Relaxed surfaces of MgB2C2 (Pnnm)

Miller indices refer to the conventional cell with roughly a = 7.2 Å, b = 4.6 Å, c = 2.8 Å. A slab's termination, or an adsorbate's site, needn't be the most stable one. Unless it was free, the lattice is the bulk crystal's, which may come from another functional.

A (100) slab (16 B, 16 C and 8 Mg atoms), relaxed in r2SCAN+rVV10:
40
Lattice="4.6112 0 0 0 5.5306 0 0 0 28.6454" pbc="T T F"
Mg 2.284 1.383 7.372
C 1.303 2.772 8.726
C 1.303 5.523 8.726
B 0.533 1.383 8.804
B 0.547 4.148 8.756
C 3.609 1.383 9.134
B 2.846 2.803 9.075
B 2.846 5.493 9.075
C 3.633 4.148 9.195
Mg 4.602 2.774 10.736
Mg 4.602 5.522 10.736
C 0.995 1.383 12.306
C 0.995 4.148 12.327
B 1.772 2.766 12.381
B 1.772 5.53 12.381
C 3.3 0.001 12.746
B 4.078 1.383 12.673
C 3.3 2.765 12.746
B 4.078 4.148 12.684
Mg 2.315 1.383 14.325
Mg 2.296 4.148 14.321
C 1.311 -0.001 15.9
C 1.311 2.766 15.9
B 0.534 1.383 15.961
B 0.534 4.148 15.972
B 2.84 0.001 16.265
C 3.616 1.383 16.318
B 2.84 2.765 16.265
C 3.617 4.148 16.34
Mg 0.009 0.009 17.909
Mg 0.009 2.756 17.909
C 0.979 1.383 19.45
C 1.003 4.148 19.512
B 1.765 0.038 19.57
B 1.765 2.727 19.57
B 4.078 4.148 19.841
C 3.308 0.007 19.919
B 4.065 1.383 19.89
C 3.308 2.758 19.919
Mg 2.327 4.148 21.273

A (100) slab (8 B, 8 C and 4 Mg atoms), relaxed in r2SCAN+rVV10 with the first 10 atoms held:
20
Lattice="2.7653 0 0 0 4.6112 0 0 0 27.0707" pbc="T T F"
Mg 0 0 10.741
C 1.383 0.997 12.316
B 0 1.776 12.383
C 0 3.303 12.748
B 1.383 4.082 12.681
Mg 1.383 2.306 14.323
C 0 1.308 15.897
B 1.383 0.529 15.964
B 0 2.835 16.263
C 1.383 3.614 16.329
Mg 1.383 2.351 7.097
C 0 1.338 8.726
B 1.383 0.565 8.792
B 0 2.869 9.055
C 1.383 3.644 9.114
Mg 0 4.597 17.936
C 1.383 0.978 19.556
B 0 1.721 19.63
C 0 3.288 19.879
B 1.383 4.003 19.92
